Relaxed structures from a DFT study of interstitial H in amorphous In-Ga-Zn oxide (In:Ga:Zn = 2:1:2)

They can include metastable forms and reference structures, such as a clean host or a free molecule. Learned potentials proposed many of the starting structures, and made any amorphous part.

A periodic cell (Ga14HIn28O91Zn28, charge +1), relaxed in HSE06:
162
Lattice="12.817 0 0 0 12.817 0 0 0 12.817" pbc="T T T"
Zn 6.267 0.858 0.08
In 3.567 1.811 0.12
O 2.176 5.927 0.13
Ga 3.222 7.457 0.113
Zn 8.305 7.942 0.073
O 2.291 8.98 0.204
Ga 0.738 12.765 0.153
O 5.871 8.963 0.423
O 8.759 9.673 0.688
Zn 10.73 11.024 0.68
O 6.973 11.897 0.711
O 2.391 3.365 0.909
O 7.595 6.25 0.871
O 11.936 9.486 0.85
O 11.973 12.529 0.969
O 2.201 0.544 1.125
Zn 10.983 7.809 1.149
O 12.271 2.819 1.221
O 4.131 11.136 1.314
O 9.161 1.413 1.412
O 5.24 1.896 1.4
Zn 11.035 4.384 1.383
O 12.035 6.103 1.438
Ga 5.836 10.507 1.417
Zn 5.872 7.262 1.481
Zn 11.161 1.256 1.675
Zn 3.037 5.113 1.794
O 3.94 7.095 1.803
Zn 8.282 12.477 2.035
Ga 1.083 3.001 2.087
Ga 2.894 12.061 2.247
Zn 0.156 9.665 2.464
O 9.753 11.228 2.525
O 9.785 7.984 2.638
O 1.304 11.217 2.597
Ga 8.827 9.584 2.704
Ga 5.52 3.007 2.789
In 8.109 5.586 2.791
O 7.007 10.142 2.79
O 4.476 4.52 2.918
O 9.89 4.159 2.957
O 7.225 3.676 3.084
O 1.334 4.698 3.054
O 1.159 8.186 3.12
In 0.258 6.421 3.224
Zn 3.098 8.288 3.27
In 8.798 2.26 3.406
O 6.434 7.006 3.397
O 10.723 1.193 3.606
O 7.71 0.432 3.69
O 1.342 2.064 3.663
O 4.299 9.651 3.961
O 3.025 12.536 4.028
O 12.121 10.333 4.197
In 10.779 11.977 4.187
O 5.285 2.23 4.449
In 4.876 5.872 4.418
In 6.291 9.05 4.381
Ga 1.011 11.626 4.355
Zn 12.373 1.709 4.513
Zn 10.15 7.632 4.514
O 8.953 6.044 4.679
O 8.598 9.148 4.695
In 3.356 1.637 4.841
Zn 1.202 3.86 4.827
O 11.773 6.125 4.787
O 3.259 7.021 4.797
In 10.351 4.465 5.004
Ga 7.521 12.229 5.191
O 12.618 12.749 5.174
O 12.19 3.372 5.439
O 8.756 2.957 5.475
Zn 6.718 3.285 5.522
In 3.83 11.054 5.457
O 6.171 10.977 5.588
O 9.302 11.79 5.623
O 1.721 10.6 5.677
O 2.746 3.37 5.78
O 6.221 5.194 5.843
Zn 7.617 6.684 5.814
In 12.737 9.52 6.065
O 6.167 7.966 6.167
O 10.911 8.234 6.251
O 3.827 0.23 6.479
In 9.574 9.888 6.474
O 7.402 0.584 6.615
In 2.933 7.729 6.737
O 0.858 7.826 6.725
H 4.84 3.059 6.886
In 12.114 6.45 6.902
O 3.867 9.662 7.146
In 9.078 1.59 7.17
O 11.093 1.587 7.192
O 5.712 2.813 7.209
O 10.656 4.759 7.159
O 11.461 10.791 7.191
Zn 12.118 12.691 7.191
O 3.783 5.937 7.32
Ga 11.944 3.262 7.406
In 5.578 0.694 7.51
O 0.563 4.645 7.459
In 5.998 9.654 7.464
In 2.632 4.249 7.677
In 5.806 6.144 7.821
O 7.979 6.386 7.799
Zn 2.586 0.73 8.002
O 8.119 9.815 7.965
O 0.75 0.445 8.241
O 5.851 11.565 8.432
O 3.279 2.472 8.47
O 8.421 2.909 8.644
In 9.108 4.785 8.558
O 5.985 8.103 8.939
O 2.719 7.907 8.991
In 2.899 10.012 9.049
O 12.304 6.527 9.076
Zn 11.554 10.179 9.1
Zn 7.756 11.414 9.121
In 8.264 8.003 9.198
O 8.872 0.152 9.31
O 12.064 3.371 9.301
O 0.77 9.961 9.336
O 10.273 8.76 9.423
O 2.993 12.104 9.367
O 5.809 1.24 9.545
Ga 0.324 4.892 9.515
O 5.256 5.056 9.48
Zn 0.879 7.946 9.561
In 4.804 3.075 9.733
O 2.176 5.025 9.713
Zn 3.692 6.341 9.885
Zn 7.705 1.664 9.96
O 11.615 11.891 9.995
In 0.873 12.25 10.047
O 9.323 5.911 10.212
In 4.99 12.099 10.324
In 10.958 7.253 10.614
Ga 10.179 12.756 10.635
O 4.16 10.149 10.786
O 6.905 10.897 10.844
O 7.653 8.159 11.119
In 5.677 8.7 11.061
In 12.183 2.649 11.315
O 10.416 1.605 11.437
O 0.055 7.743 11.399
O 0.704 1.097 11.491
O 3.803 3.214 11.476
O 0.181 4.554 11.459
O 4.335 7.17 11.515
Zn 2.308 4.364 11.725
O 7.508 1.915 11.842
O 4.613 0.242 12.05
O 1.308 11.288 11.973
O 9.583 11.744 12.042
Zn 8.87 5.526 12.132
Zn 0.553 9.426 12.314
Ga 8.009 10.867 12.288
O 10.084 7.071 12.461
Zn 3.19 10.594 12.458
Ga 9.097 2.285 12.602
Zn 0.294 6.189 12.622
O 9.754 3.971 12.765

A periodic cell (Ga14HIn28O91Zn28, charge +1), relaxed in r2SCAN:
162
Lattice="12.817 0 0 0 12.817 0 0 0 12.817" pbc="T T T"
Zn 6.236 0.747 0.041
In 3.546 1.812 0.115
O 2.199 5.977 0.109
Ga 3.246 7.517 0.091
Zn 8.35 7.915 0.07
O 2.336 9.062 0.145
Ga 0.699 12.772 0.136
O 5.889 8.965 0.39
Zn 10.657 10.966 0.635
O 7.02 11.815 0.616
O 8.827 9.641 0.726
O 7.637 6.237 0.802
O 2.367 3.382 0.878
O 11.944 9.481 0.879
O 11.927 12.474 0.926
O 2.169 0.513 1.115
O 12.262 2.79 1.177
Zn 11.008 7.798 1.199
O 4.128 11.121 1.281
O 9.165 1.372 1.39
O 5.243 1.831 1.383
Zn 11.076 4.398 1.394
O 12.071 6.104 1.45
Zn 5.895 7.269 1.445
Ga 5.846 10.514 1.391
Zn 11.157 1.207 1.674
Zn 3.036 5.135 1.759
O 3.971 7.109 1.77
Zn 8.268 12.416 1.977
Ga 1.079 2.988 2.073
Ga 2.905 12.051 2.254
Zn 0.121 9.675 2.519
O 9.765 11.206 2.542
Ga 5.568 2.999 2.729
O 9.77 7.911 2.666
Ga 8.833 9.552 2.707
O 1.317 11.221 2.697
O 4.477 4.491 2.848
In 8.169 5.639 2.782
O 7.01 10.131 2.776
O 7.268 3.7 2.94
O 9.918 4.167 2.928
O 1.338 4.678 3.045
O 1.211 8.18 2.958
Zn 3.12 8.285 3.225
In 0.305 6.436 3.264
In 8.784 2.253 3.37
O 6.462 7.004 3.351
O 7.69 0.415 3.618
O 10.726 1.203 3.596
O 1.349 2.041 3.645
O 3.331 12.583 3.932
O 4.29 9.625 3.951
In 10.744 11.973 4.222
O 12.125 10.288 4.316
O 5.36 2.308 4.443
In 4.899 5.822 4.375
In 6.284 9.037 4.371
Ga 0.858 11.505 4.436
Zn 12.379 1.709 4.514
Zn 10.21 7.635 4.563
O 8.982 6.046 4.703
O 3.264 6.975 4.722
O 8.607 9.125 4.703
In 3.403 1.676 4.755
Zn 1.208 3.848 4.826
O 11.759 6.128 4.777
In 10.358 4.438 5.006
Ga 7.469 12.262 5.152
O 12.568 12.762 5.213
O 8.753 2.953 5.448
In 3.852 11.095 5.41
Zn 6.754 3.295 5.541
O 12.21 3.367 5.454
O 6.161 10.975 5.557
O 9.236 11.834 5.64
O 2.781 3.396 5.753
O 6.276 5.21 5.809
Zn 7.655 6.726 5.816
O 1.74 10.683 5.785
O 6.156 7.959 6.186
O 10.933 8.251 6.334
O 3.794 0.29 6.437
In -0.001 9.559 6.43
O 7.318 0.68 6.529
In 9.563 9.91 6.473
O 0.907 7.707 6.554
In 2.98 7.705 6.674
H 4.843 3.19 6.837
In 12.11 6.428 6.897
O 3.874 9.658 7.107
In 9.03 1.582 7.189
O 11.043 1.613 7.204
O 5.685 2.929 7.237
O 10.653 4.752 7.171
O 11.362 10.896 7.215
Zn 12.059 12.743 7.227
O 3.817 5.911 7.285
In 5.521 0.795 7.485
Ga 11.935 3.24 7.467
O 0.549 4.594 7.516
In 5.991 9.676 7.462
In 2.63 4.244 7.68
In 5.837 6.142 7.804
O 8.003 6.439 7.795
Zn 2.534 0.783 7.859
O 8.101 9.869 7.974
O 0.687 0.711 8.178
O 5.787 11.63 8.342
O 3.271 2.465 8.498
In 9.113 4.827 8.587
O 8.376 2.952 8.655
O 0.649 9.758 8.766
In 2.799 10.046 8.948
O 2.746 7.904 8.967
O 6.056 8.126 9
O 12.287 6.513 9.081
Zn 11.524 10.233 9.123
Zn 7.69 11.494 9.071
O 8.872 0.195 9.232
In 8.279 8.07 9.241
O 2.869 12.15 9.278
O 11.958 3.411 9.386
O 10.29 8.801 9.436
O 5.805 1.274 9.538
Ga 0.311 4.874 9.549
O 5.279 5.12 9.512
Zn 0.895 7.888 9.496
In 4.817 3.127 9.731
O 2.178 5.048 9.724
Zn 3.703 6.37 9.895
O 11.688 11.968 9.928
Zn 7.698 1.686 9.97
In 0.877 12.589 10.034
O 9.212 6.039 10.239
In 4.926 12.149 10.245
In 10.987 7.291 10.622
Ga 10.169 12.716 10.58
O 4.081 10.192 10.689
O 6.793 11.078 10.776
In 5.652 8.805 11.036
O 7.795 8.699 11.195
O 10.379 1.522 11.446
O 0.103 7.824 11.361
In 12.04 2.772 11.483
O 3.822 3.249 11.49
O 0.177 4.634 11.497
O 4.383 7.21 11.505
O 0.669 1.237 11.565
Zn 2.307 4.384 11.725
O 7.46 1.909 11.851
O 1.267 11.339 11.858
O 9.588 11.543 11.863
O 4.519 0.196 12.032
Ga 8 10.632 12.114
Zn 8.946 5.482 12.16
Zn 0.566 9.472 12.358
Zn 3.192 10.714 12.39
O 10.136 7.051 12.481
Ga 9.071 2.241 12.591
Zn 0.319 6.278 12.631
O 9.903 3.898 12.651

A periodic cell (Ga14HIn28O91Zn28, charge +1), relaxed in HSE06:
162
Lattice="12.817 0 0 0 12.817 0 0 0 12.817" pbc="T T T"
Zn 6.268 0.808 0.05
In 3.574 1.823 0.112
O 2.188 5.944 0.105
Ga 3.235 7.474 0.093
Zn 8.307 7.936 0.065
Ga 0.728 12.774 0.14
O 2.311 9.001 0.164
O 5.868 8.968 0.407
Zn 10.699 11.006 0.647
O 8.777 9.661 0.707
O 7.007 11.856 0.653
O 7.596 6.255 0.838
O 11.938 9.484 0.837
O 2.393 3.374 0.898
O 11.953 12.516 0.934
O 2.192 0.556 1.115
Zn 10.979 7.814 1.144
O 12.274 2.811 1.212
O 4.141 11.147 1.307
O 9.163 1.408 1.396
O 5.257 1.886 1.378
Zn 11.044 4.377 1.373
O 12.033 6.104 1.42
Ga 5.854 10.524 1.392
Zn 5.865 7.279 1.479
Zn 11.161 1.243 1.662
Zn 3.036 5.125 1.775
O 3.935 7.108 1.792
Zn 8.279 12.457 1.996
Ga 1.086 3.002 2.076
Ga 2.893 12.069 2.232
Zn 0.148 9.678 2.456
O 9.756 11.226 2.521
O 9.78 7.969 2.635
O 1.304 11.225 2.586
Ga 8.825 9.581 2.695
Ga 5.526 3.007 2.763
In 8.112 5.6 2.781
O 7.001 10.138 2.779
O 9.886 4.17 2.936
O 4.487 4.527 2.885
O 1.331 4.706 3.035
O 7.228 3.685 3.071
O 1.154 8.191 3.098
In 0.252 6.427 3.21
Zn 3.09 8.294 3.267
In 8.797 2.257 3.389
O 6.436 7.013 3.382
O 10.726 1.202 3.593
O 7.71 0.429 3.654
O 1.342 2.076 3.66
O 4.286 9.651 3.97
O 3.021 12.547 4.013
O 12.123 10.338 4.188
In 10.78 11.983 4.176
Ga 1.017 11.639 4.345
O 5.281 2.246 4.43
In 4.874 5.87 4.397
In 6.28 9.066 4.378
Zn 12.367 1.721 4.515
Zn 10.156 7.631 4.509
O 8.95 6.047 4.672
O 8.586 9.135 4.694
In 3.348 1.659 4.818
Zn 1.194 3.877 4.814
O 11.773 6.129 4.779
O 3.256 7.016 4.789
In 10.344 4.469 4.994
Ga 7.52 12.246 5.171
O 12.617 12.758 5.163
O 12.186 3.388 5.433
O 8.761 2.963 5.459
Zn 6.73 3.308 5.492
In 3.832 11.072 5.452
O 6.169 10.993 5.566
O 9.294 11.791 5.602
O 1.724 10.612 5.67
O 2.75 3.404 5.758
O 6.228 5.218 5.824
Zn 7.621 6.723 5.796
In 12.74 9.53 6.054
O 6.151 7.985 6.176
O 10.913 8.244 6.24
O 3.816 0.259 6.455
In 9.571 9.897 6.462
O 7.399 0.613 6.587
In 2.938 7.742 6.726
O 0.859 7.833 6.721
H 4.851 3.108 6.854
In 12.11 6.462 6.896
O 3.869 9.67 7.143
In 9.07 1.613 7.187
O 11.086 1.605 7.178
O 5.719 2.852 7.181
O 10.646 4.78 7.158
O 11.46 10.805 7.166
Zn 12.11 12.707 7.189
O 3.79 5.958 7.33
Ga 11.931 3.276 7.407
In 5.57 0.737 7.474
O 0.555 4.651 7.462
In 6 9.677 7.463
In 2.627 4.268 7.661
In 5.819 6.159 7.804
O 7.981 6.442 7.781
Zn 2.582 0.756 7.979
O 8.117 9.857 7.956
O 0.746 0.488 8.222
O 3.288 2.495 8.45
O 5.82 11.603 8.373
O 8.421 2.959 8.649
In 9.09 4.842 8.552
O 2.724 7.922 8.989
O 6.034 8.122 8.978
In 2.888 10.034 9.036
O 12.293 6.53 9.077
Zn 11.565 10.199 9.076
Zn 7.728 11.485 9.07
In 8.273 8.063 9.22
O 8.878 0.207 9.254
O 12.038 3.392 9.304
O 0.767 9.969 9.317
O 2.978 12.127 9.346
O 10.297 8.769 9.385
O 5.808 1.274 9.516
Ga 0.321 4.897 9.514
O 5.279 5.084 9.475
Zn 0.881 7.955 9.551
In 4.804 3.105 9.721
O 2.176 5.04 9.703
Zn 3.699 6.357 9.873
O 11.618 11.932 9.925
Zn 7.699 1.694 9.952
In 0.87 12.289 10.031
O 9.22 6.018 10.206
In 4.981 12.141 10.29
In 10.96 7.282 10.605
Ga 10.164 12.742 10.6
O 4.155 10.176 10.763
O 6.859 11.09 10.793
In 5.667 8.745 11.054
O 7.755 8.607 11.153
In 12.156 2.658 11.315
O 10.408 1.574 11.435
O 0.056 7.755 11.39
O 0.693 1.116 11.483
O 3.807 3.23 11.466
O 0.182 4.557 11.456
O 4.37 7.18 11.505
Zn 2.304 4.367 11.712
O 7.495 1.924 11.834
O 9.585 11.638 11.941
O 4.583 0.245 12.037
O 1.304 11.306 11.952
Zn 8.893 5.509 12.136
Ga 8.006 10.733 12.174
Zn 0.561 9.441 12.307
O 10.081 7.072 12.447
Zn 3.196 10.635 12.439
Ga 9.091 2.273 12.587
Zn 0.302 6.201 12.61
O 9.792 3.953 12.718

A periodic cell (Ga14HIn28O91Zn28, charge +1), relaxed in r2SCAN:
162
Lattice="12.817 0 0 0 12.817 0 0 0 12.817" pbc="T T T"
Zn 6.242 0.736 0.064
In 3.568 1.842 0.06
O 2.178 5.956 0.105
Ga 3.245 7.474 0.09
Zn 8.296 7.881 0.085
O 2.321 9.005 0.163
Ga 0.718 12.774 0.185
O 5.782 8.913 0.394
O 7.001 11.79 0.625
O 8.769 9.601 0.732
Zn 10.681 10.978 0.67
O 2.352 3.376 0.833
O 7.546 6.217 0.822
O 11.925 9.46 0.874
O 11.931 12.496 0.966
O 2.18 0.59 1.15
O 12.25 2.793 1.163
Zn 10.959 7.799 1.172
O 4.128 11.133 1.321
O 9.132 1.367 1.414
O 5.233 1.834 1.382
Zn 11.018 4.378 1.385
O 12.016 6.091 1.437
Ga 5.833 10.484 1.374
Zn 5.852 7.243 1.487
Zn 11.134 1.232 1.674
Zn 2.993 5.12 1.768
O 3.919 7.079 1.81
Zn 8.249 12.407 1.984
Ga 1.075 2.963 2.054
Ga 2.893 12.08 2.238
Zn 0.163 9.646 2.472
O 9.731 11.185 2.526
O 1.304 11.208 2.578
O 9.722 7.878 2.651
Ga 8.798 9.531 2.706
Ga 5.505 2.962 2.76
In 8.139 5.593 2.773
O 6.968 10.09 2.768
O 4.429 4.467 2.865
O 9.877 4.146 2.951
O 1.311 4.679 3.012
O 7.19 3.68 3.093
O 1.152 8.156 3.146
In 0.21 6.396 3.247
Zn 3.067 8.224 3.33
In 8.762 2.227 3.397
O 6.422 6.984 3.379
O 7.658 0.387 3.636
O 10.717 1.197 3.604
O 1.313 2.073 3.667
O 4.231 9.595 3.989
O 3 12.543 4.031
O 12.124 10.304 4.185
In 10.791 11.961 4.162
Ga 1.027 11.631 4.347
In 4.876 5.806 4.369
In 6.237 9.031 4.377
O 5.262 2.232 4.453
Zn 10.139 7.585 4.535
Zn 12.337 1.72 4.568
O 8.914 6.013 4.697
O 8.556 9.104 4.699
In 3.308 1.685 4.846
Zn 1.136 3.889 4.816
O 11.718 6.096 4.809
O 3.242 6.908 4.892
In 10.284 4.421 5.066
Ga 7.489 12.196 5.153
O 12.622 12.746 5.167
O 8.723 2.898 5.462
Zn 6.657 3.321 5.467
O 12.163 3.389 5.476
O 6.128 10.951 5.544
In 3.821 11.065 5.463
O 9.288 11.788 5.587
O 1.712 10.602 5.692
O 2.713 3.47 5.751
Zn 7.593 6.756 5.782
O 6.194 5.226 5.858
In 12.736 9.488 6.059
O 6.089 7.964 6.191
O 10.89 8.226 6.256
O 3.784 0.281 6.472
In 9.563 9.891 6.462
O 7.388 0.465 6.635
O 0.836 7.76 6.706
In 2.933 7.698 6.794
In 12.041 6.412 6.944
In 9.09 1.475 7.135
O 11.106 1.558 7.166
O 10.556 4.728 7.25
O 3.848 9.654 7.157
O 11.46 10.805 7.164
Zn 12.152 12.683 7.202
O 6.01 2.832 7.272
In 5.541 0.77 7.483
Ga 11.873 3.255 7.485
O 0.543 4.619 7.529
In 5.981 9.662 7.468
In 2.644 4.196 7.695
O 8.062 6.553 7.721
H 6.824 2.945 7.809
O 3.821 5.984 7.796
In 5.901 6.146 7.882
Zn 2.599 0.818 8.019
O 8.101 9.86 7.958
O 0.757 0.57 8.225
O 5.763 11.586 8.357
O 3.458 2.495 8.493
O 8.432 2.813 8.611
In 8.789 4.798 8.617
O 2.557 8.034 8.968
O 6.042 8.103 9.012
In 2.838 10.12 9.01
Zn 7.681 11.492 9.041
O 12.276 6.528 9.113
Zn 11.521 10.239 9.089
In 8.296 8.084 9.242
O 8.893 0.145 9.257
O 6.339 4.738 9.344
O 0.715 10.059 9.306
O 12.039 3.341 9.377
O 10.312 8.786 9.436
O 2.956 12.192 9.378
Zn 0.725 8.067 9.545
O 5.839 1.226 9.554
Ga 0.291 4.875 9.552
In 5.02 3.179 9.738
O 2.164 5 9.757
Zn 3.406 6.531 9.837
O 11.614 11.98 9.905
Zn 7.733 1.606 9.981
In 0.852 12.355 10.056
O 9.148 6.038 10.225
In 4.973 12.146 10.293
In 10.93 7.239 10.64
Ga 10.151 12.718 10.63
O 4.113 10.173 10.752
O 6.83 11.081 10.777
In 5.641 8.751 11.042
O 7.77 8.676 11.201
In 12.12 2.683 11.437
O 4.311 7.14 11.414
O 0.029 7.791 11.418
O 0.7 1.143 11.54
O 10.38 1.541 11.482
O 3.934 3.324 11.46
O 0.147 4.6 11.495
Zn 2.34 4.378 11.715
O 7.458 1.875 11.852
O 9.588 11.564 11.94
O 1.289 11.311 11.981
O 4.528 0.195 12.071
Zn 8.835 5.47 12.118
Ga 8.01 10.629 12.125
Zn 0.554 9.455 12.341
Zn 3.188 10.662 12.44
O 10.063 7.012 12.491
Ga 9.05 2.246 12.611
Zn 0.289 6.226 12.63
O 9.762 3.931 12.731

A periodic cell (Ga14HIn28O91Zn28, charge +1), relaxed in HSE06:
162
Lattice="12.817 0 0 0 12.817 0 0 0 12.817" pbc="T T T"
Zn 6.248 0.862 0.089
In 3.55 1.797 0.123
O 2.164 5.922 0.129
Ga 3.207 7.454 0.112
Zn 8.29 7.95 0.062
O 2.276 8.978 0.205
Ga 0.719 12.76 0.154
O 5.861 8.964 0.413
O 8.748 9.678 0.679
Zn 10.713 11.025 0.682
O 6.957 11.9 0.712
O 11.923 9.49 0.849
O 2.371 3.357 0.897
O 7.583 6.256 0.873
O 11.958 12.529 0.979
O 2.186 0.534 1.122
Zn 10.966 7.814 1.138
O 12.241 2.819 1.183
O 4.114 11.131 1.319
O 9.137 1.414 1.42
O 5.212 1.879 1.423
Zn 11.01 4.39 1.384
O 12.016 6.105 1.427
Ga 5.821 10.505 1.412
Zn 5.861 7.265 1.473
Zn 11.136 1.256 1.674
Zn 3.015 5.105 1.792
O 3.928 7.094 1.802
Zn 8.26 12.478 2.046
Ga 1.05 2.996 2.063
Ga 2.883 12.064 2.254
Zn 0.141 9.672 2.463
O 9.733 11.228 2.526
O 9.777 7.987 2.635
O 1.296 11.218 2.608
Ga 8.813 9.582 2.702
Ga 5.5 3.005 2.8
In 8.093 5.589 2.793
O 6.992 10.134 2.782
O 4.447 4.51 2.926
O 9.869 4.159 2.959
O 1.3 4.697 3.027
O 7.202 3.679 3.072
O 1.14 8.19 3.117
In 0.238 6.427 3.212
Zn 3.079 8.295 3.265
In 8.767 2.262 3.417
O 6.418 7.013 3.39
O 10.693 1.189 3.604
O 1.29 2.056 3.63
O 7.683 0.429 3.701
O 4.279 9.656 3.959
O 3.02 12.553 4.032
O 12.107 10.336 4.2
In 10.758 11.974 4.189
In 4.855 5.886 4.403
In 6.271 9.052 4.378
Ga 0.989 11.63 4.361
Zn 12.348 1.703 4.496
O 5.278 2.243 4.482
Zn 10.142 7.635 4.513
O 8.941 6.05 4.679
O 8.592 9.155 4.692
Zn 1.139 3.86 4.794
O 11.768 6.112 4.786
O 3.24 7.03 4.794
In 3.345 1.645 4.861
In 10.325 4.461 5.008
Ga 7.495 12.225 5.204
O 12.593 12.751 5.18
O 12.151 3.358 5.437
O 8.73 2.958 5.48
Zn 6.626 3.317 5.532
In 3.819 11.059 5.457
O 6.152 10.966 5.58
O 9.286 11.802 5.633
O 2.676 3.365 5.731
O 1.706 10.617 5.687
O 6.205 5.227 5.826
Zn 7.61 6.7 5.816
In 12.726 9.519 6.066
O 6.164 7.982 6.17
O 10.904 8.232 6.247
O 3.836 0.238 6.478
In 9.564 9.889 6.472
O 7.373 0.551 6.646
In 2.925 7.724 6.739
O 0.851 7.826 6.721
In 12.124 6.436 6.894
In 9.066 1.564 7.138
O 3.848 9.663 7.146
O 11.073 1.579 7.212
O 10.657 4.755 7.16
O 11.449 10.787 7.195
Zn 12.104 12.686 7.195
O 3.778 5.934 7.315
O 5.997 2.897 7.387
Ga 11.945 3.25 7.405
In 5.539 0.787 7.53
O 0.583 4.614 7.451
In 5.981 9.675 7.464
In 2.69 4.198 7.625
In 5.795 6.144 7.817
O 7.972 6.38 7.806
H 6.844 2.978 7.877
Zn 2.57 0.701 7.996
O 8.108 9.828 7.962
O 0.734 0.449 8.244
O 3.373 2.414 8.395
O 5.827 11.595 8.426
O 8.36 2.914 8.618
In 9.123 4.785 8.555
O 5.971 8.115 8.928
O 2.706 7.897 8.991
O 12.318 6.508 9.066
In 2.885 10.004 9.053
Zn 11.538 10.168 9.102
Zn 7.729 11.435 9.104
In 8.245 8.016 9.189
O 8.867 0.16 9.314
O 12.057 3.364 9.3
O 0.754 9.955 9.334
O 10.261 8.741 9.419
O 2.97 12.095 9.373
Ga 0.351 4.867 9.485
O 5.262 5.07 9.494
O 5.804 1.246 9.584
Zn 0.865 7.942 9.556
In 4.788 3.092 9.741
O 2.205 4.963 9.684
Zn 3.675 6.327 9.88
Zn 7.705 1.636 9.988
O 11.6 11.882 9.998
In 0.856 12.246 10.05
O 9.343 5.87 10.222
In 4.975 12.096 10.32
In 10.954 7.227 10.603
Ga 10.175 12.76 10.639
O 4.148 10.146 10.787
O 6.906 10.876 10.835
O 7.62 8.08 11.109
In 5.663 8.69 11.053
In 12.169 2.659 11.327
O 10.396 1.617 11.432
O 0.192 4.555 11.441
O 0.043 7.738 11.394
O 0.68 1.092 11.492
O 3.784 3.196 11.477
O 4.311 7.167 11.509
Zn 2.295 4.353 11.727
O 7.49 1.925 11.858
O 1.29 11.284 11.974
O 4.601 0.226 12.058
Zn 8.847 5.533 12.135
O 9.569 11.763 12.051
Zn 0.538 9.42 12.311
Ga 7.996 10.881 12.288
O 10.068 7.079 12.45
Zn 3.175 10.593 12.459
Ga 9.082 2.291 12.614
Zn 0.282 6.184 12.614
O 9.732 3.978 12.772

A periodic cell (Ga14HIn28O91Zn28, charge +1), relaxed in r2SCAN:
162
Lattice="12.817 0 0 0 12.817 0 0 0 12.817" pbc="T T T"
O 2.139 5.978 0.141
Ga 3.266 7.446 0.067
Zn 8.383 7.893 0.055
O 2.313 8.972 0.129
Ga 0.675 12.776 0.132
In 3.501 1.874 0.266
O 5.761 8.951 0.348
O 6.989 11.824 0.548
Zn 10.649 10.957 0.633
O 8.81 9.63 0.714
O 7.633 6.221 0.757
O 2.232 3.38 0.938
O 11.927 9.453 0.918
O 11.914 12.462 0.933
O 2.163 0.48 1.1
O 4.142 11.254 1.112
O 12.206 2.785 1.242
Zn 10.98 7.775 1.23
Ga 5.817 10.518 1.325
O 9.139 1.372 1.368
O 5.252 1.749 1.397
Zn 11.048 4.397 1.399
Zn 5.903 7.264 1.387
O 12.063 6.093 1.458
Zn 11.124 1.183 1.682
Zn 2.977 5.105 1.765
O 3.974 7.057 1.772
Zn 8.224 12.41 1.947
Ga 0.988 3.005 2.174
Ga 2.915 12.017 2.237
Zn 0.134 9.639 2.544
O 9.746 11.219 2.515
O 9.669 7.828 2.64
Ga 5.589 2.965 2.706
Ga 8.826 9.553 2.678
O 6.986 10.129 2.701
O 1.334 11.185 2.683
O 4.437 4.417 2.796
In 8.19 5.697 2.794
O 7.263 3.717 2.855
O 9.887 4.229 2.933
O 1.218 8.146 3.027
O 1.321 4.677 3.137
In 8.762 2.273 3.346
In 0.259 6.42 3.282
O 6.479 7.032 3.266
Zn 3.115 8.225 3.294
O 7.675 0.422 3.584
O 10.691 1.208 3.596
O 1.326 2.028 3.704
O 4.262 9.641 3.861
O 3.336 12.571 3.907
In 4.962 5.819 4.211
In 10.706 11.97 4.219
In 6.278 9.082 4.321
O 12.125 10.296 4.298
O 5.338 2.239 4.391
Ga 0.848 11.525 4.413
Zn 12.317 1.73 4.555
Zn 10.134 7.656 4.588
O 8.694 9.236 4.634
In 3.379 1.67 4.754
O 8.91 6.089 4.786
O 11.7 6.154 4.776
O 3.355 6.898 4.836
Zn 1.197 3.855 4.928
In 10.293 4.472 5.03
Ga 7.417 12.3 5.135
O 12.541 12.765 5.185
O 8.74 2.948 5.413
O 12.171 3.409 5.447
In 3.858 11.083 5.391
Zn 6.669 3.162 5.542
O 6.13 10.993 5.488
O 6.257 5.146 5.654
O 9.207 11.925 5.672
O 1.733 10.737 5.786
O 2.724 3.311 5.864
Zn 7.538 6.677 5.951
O 6.202 8.044 6.085
O 10.957 8.276 6.337
O 3.785 0.299 6.424
In 0.034 9.536 6.403
O 7.24 0.742 6.478
O 0.979 7.663 6.543
In 9.566 9.956 6.462
In 3.095 7.548 6.788
In 12.133 6.443 6.874
In 9.032 1.526 7.107
O 3.846 9.595 7.067
O 11.056 1.611 7.155
O 10.694 4.793 7.166
O 11.374 10.906 7.17
Zn 12.068 12.745 7.207
O 5.769 3.067 7.286
In 5.971 9.64 7.444
In 5.458 1.003 7.472
Ga 11.935 3.236 7.457
O 0.626 4.492 7.566
Zn 2.512 0.681 7.829
In 2.736 4.002 7.821
In 5.936 5.074 7.788
O 3.95 5.798 7.824
O 7.817 6.19 7.886
O 8.098 9.85 7.934
O 0.674 0.743 8.186
O 5.725 11.611 8.263
O 8.545 2.902 8.627
In 9.228 4.783 8.647
O 3.402 2.242 8.689
O 0.606 9.776 8.707
O 2.646 7.943 8.941
In 2.77 10.059 8.87
Zn 7.614 11.508 8.993
O 12.285 6.5 9.062
O 6.049 8.233 9.052
Zn 11.459 10.215 9.063
O 8.892 0.128 9.179
In 8.179 8.019 9.211
O 2.818 12.115 9.285
O 11.847 3.457 9.387
O 10.229 8.77 9.382
O 5.998 1.118 9.481
Ga 0.299 4.855 9.528
Zn 0.793 7.946 9.46
O 5.859 4.464 9.844
O 2.178 4.947 9.78
Zn 3.538 6.439 9.79
Zn 7.813 1.702 9.923
O 11.681 11.922 9.917
In 0.84 12.584 10.036
In 4.781 2.603 10.226
O 9.202 6.051 10.249
In 4.926 12.089 10.194
Ga 10.152 12.671 10.546
H 5.707 5.075 10.579
In 10.948 7.305 10.6
O 4.026 10.187 10.684
O 6.762 11.061 10.747
In 5.626 8.81 11.012
O 7.8 8.699 11.211
O 0.062 7.838 11.339
O 10.344 1.482 11.417
O 4.369 7.099 11.41
In 11.967 2.784 11.466
O 0.134 4.634 11.491
O 0.615 1.242 11.561
O 4.563 0.684 11.685
O 7.451 1.962 11.8
O 3.881 3.469 11.779
Zn 2.216 4.387 11.769
O 9.587 11.508 11.845
O 1.227 11.316 11.873
Ga 8.001 10.595 12.058
Zn 8.953 5.46 12.167
Zn 0.528 9.446 12.38
Zn 3.105 10.616 12.364
O 10.162 7.022 12.484
Ga 9.059 2.231 12.569
O 9.943 3.872 12.604
Zn 0.266 6.294 12.616
Zn 6.239 0.772 12.795
